CrMoRu6Al4 (Amm2)

This crystal was derived from CrRu3Al2 (Cmmm; itself a constructed crystal) by replacing 50% of the Cr by Mo in an ordered pattern.

VASP relaxed the cell in r2SCAN, with PBE PAW potentials (Al, Cr, Mo_sv, Ru_pv), a 450 eV cutoff, Gaussian smearing of 0.1 eV. A copy was also relaxed with PBEsol (Quantum ESPRESSO) and the machine-learned potential MACE-MPA-0.

Computing times, on virtual CPUs of a shared Intel Xeon server
Method | k-points | One run
r2SCAN (VASP) | 8×8×6 | not given
r2SCAN (GPAW) | 8×8×6 | 28 min on 8 CPUs
PBEsol (Quantum ESPRESSO) | 8×8×6 | not given
r2SCAN+rVV10 (VASP) | 8×8×6 | not given
OFR2 (VASP) | 8×8×6 | not given
MACE-MPA-0 | n/a | under 1 s on 1 CPU
PBEsol+DMFT (w2dynamics) | 8×6×8 | not given
One run is the wall time to compute the 12-atom cell from scratch, at fixed geometry with those k-points, plus any analysis of its bands, orbitals and charges, which differs between methods. DMFT's k-points and times are for primitive cells, which can have fewer atoms, and one run covers its bands and all the iterations of its loop.

r2SCAN tends to overstate a metal's moments. The spins were started parallel, and another order may lie lower.

The crystal is orthorhombic (Amm2). Its primitive cell in POSCAR format:
CrMoRu6Al4
1.0
2.1208 -6.3434 0
2.1208 6.3434 0
0 0 6.0288
Al Mo Cr Ru
4 1 1 6
Direct
0.502 0.498 0
0.5002 0.4998 0.5
0.8328 0.1672 0.5
0.1673 0.8327 0.5
0.8336 0.1664 0
0.1635 0.8365 0
0.0005 0.9995 0.2511
0.0005 0.9995 0.7489
0.6671 0.3329 0.2503
0.3327 0.6673 0.7485
0.3327 0.6673 0.2515
0.6671 0.3329 0.7497

At 0 K, MACE-MPA-0 finds no imaginary vibration at the zone centre. Its r2SCAN energy of mixing from CrRu3Al2 and MoRu3Al2 in the Cmmm structure is −23 meV/atom.

Property | Method and value
Formation energy (eV/atom) | r2SCAN gives −0.559, PBEsol gives −0.464, MACE-MPA-0 gives −0.481
Spin moment per atom (μB) | r2SCAN gives 0.16, PBEsol gives 0.11
Volume per atom (Å³) | r2SCAN gives 13.52, PBEsol gives 13.29, MACE-MPA-0 gives 13.83
Bulk modulus (GPa) | MACE-MPA-0 gives 246

It has no band gap in r2SCAN, and the states at the Fermi level are mainly Ru d. Dynamical mean-field theory (PBEsol+DMFT in w2dynamics; U = 4.5 eV and J = 0.7 eV on Cr d; U = 3.2 eV and J = 0.53 eV on Mo d; U = 4.7 eV and J = 0.62 eV on Ru d) describes the paramagnet at 600 K. Such results depend on U and J. The paramagnet is a metal whose quasiparticles are damped, so its mass enhancement is rough. It has a mass enhancement of 2.2 and unscreened d moments of up to 1.7 μB.